Relaxed crystal structures

GeSe (P3m1), relaxed in r2SCAN+D4:
{"group": "P3m1", "cell": {"a": 3.662, "c": 4.593}, "sites": [["Ge", "1a", 0, 0, 0], ["Se", "1b", "1/3", "2/3", 0.3099]]}

GeSbSe (Pnna), relaxed in r2SCAN+D4:
{"group": "Pnna", "cell": {"a": 5.371, "b": 10.754, "c": 12.471}, "sites": [["Ge", "4c", 0.25, 0, 0.7577], ["Ge", "4d", 0.1803, 0.25, 0.25], ["Sb", "8e", 0.4256, 0.0994, 0.3809], ["Se", "8e", 0.9254, 0.1461, 0.1214]]}

GeSbSe (P2221), relaxed in r2SCAN+D4:
{"group": "P222_1", "cell": {"a": 5.39, "b": 6.102, "c": 10.666}, "sites": [["Ge", "2a", 0.9436, 0, 0], ["Ge", "2d", 0.5, 1.0002, 0.25], ["Sb", "4e", 0.1753, 0.2817, 0.1501], ["Se", "4e", 0.674, 0.7477, 0.1045]]}

GeSbSe (Cmm2), relaxed in r2SCAN+rVV10:
{"group": "Cmm2", "cell": {"a": 7.076, "b": 8.276, "c": 5.993}, "sites": [["Ge", "4c", 0.25, 0.25, 0], ["Sb", "4d", 0.2014, 0, 0.2826], ["Se", "4e", 0, 0.2765, 0.7398]]}

GeSbS (P2221), relaxed in r2SCAN+rVV10:
{"group": "P222_1", "cell": {"a": 5.274, "b": 5.945, "c": 10.417}, "sites": [["Ge", "2a", 0.9312, 0, 0], ["Ge", "2d", 0.5, 0.0054, 0.25], ["Sb", "4e", 0.1736, 0.2962, 0.1461], ["S", "4e", 0.6727, 0.7639, 0.1087]]}

Ge2SeS (Pmn21), relaxed in r2SCAN+D4:
{"group": "Pmn2_1", "cell": {"a": 3.695, "b": 10.799, "c": 4.535}, "sites": [["Ge", "2a", 0, 0.8722, 0.122], ["Ge", "2a", 0, 0.3782, 0.3765], ["Se", "2a", 0, 0.1043, 0.9995], ["S", "2a", 0, 0.5933, 0.5293]]}

GeS (Pnma), relaxed in r2SCAN+rVV10:
{"group": "Pnma", "cell": {"a": 8.202, "b": 3.652, "c": 5.593}, "sites": [["Ge", "4c", 0.1353, 0.25, 0.9629], ["S", "4c", 0.176, 0.25, 0.3855]]}

Ge2SeS (P21/m), relaxed in r2SCAN+D4:
{"group": "P2_1/m", "cell": {"a": 11.742, "b": 3.696, "c": 9.046, "beta": 112.65}, "sites": [["Ge", "2e", 0.1227, 0.25, 0.8831], ["Ge", "2e", 0.3701, 0.75, 0.2494], ["Ge", "2e", 0.1269, 0.25, 0.3656], ["Ge", "2e", 0.3776, 0.75, 0.7476], ["S", "2e", 0.1522, 0.75, 0.0711], ["S", "2e", 0.3441, 0.25, 0.4098], ["Se", "2e", 0.1491, 0.75, 0.5668], ["Se", "2e", 0.3517, 0.25, 0.9244]]}

Ge2SeS (P21/m), relaxed in r2SCAN+D4:
{"group": "P2_1/m", "cell": {"a": 21.576, "b": 3.696, "c": 4.538, "beta": 89.9}, "sites": [["Ge", "2e", 0.0603, 0.25, 0.1352], ["Ge", "2e", 0.1822, 0.75, 0.635], ["Ge", "2e", 0.3073, 0.25, 0.3868], ["Ge", "2e", 0.4353, 0.75, 0.8851], ["S", "2e", 0.0744, 0.75, 0.4822], ["S", "2e", 0.1681, 0.25, 0.9816], ["Se", "2e", 0.3192, 0.75, 0.0092], ["Se", "2e", 0.4234, 0.25, 0.5082]]}
